Relaxed crystal structures

Bi4Te2Se (R-3m), relaxed in r2SCAN+D4:
{"group": "R-3m", "cell": {"a": 4.385, "c": 42.676}, "sites": [["Bi", "6c", 0, 0, 0.1471], ["Bi", "6c", 0, 0, 0.2912], ["Se", "3a", 0, 0, 0], ["Te", "6c", 0, 0, 0.4158]]}

Bi4Te2Se (R-3m), relaxed in LDA:
{"group": "R-3m", "cell": {"a": 4.349, "c": 40.38}, "sites": [["Bi", "6c", 0, 0, 0.1459], ["Bi", "6c", 0, 0, 0.2902], ["Se", "3a", 0, 0, 0], ["Te", "6c", 0, 0, 0.4191]]}

Bi4Te2Se (P-3m1), relaxed in r2SCAN+D4:
{"group": "P-3m1", "cell": {"a": 4.295, "c": 17.013}, "sites": [["Se", "1a", 0, 0, 0], ["Bi", "2d", "1/3", "2/3", 0.1091], ["Te", "2d", "2/3", "1/3", 0.2126], ["Bi", "2d", "2/3", "1/3", 0.4495]]}
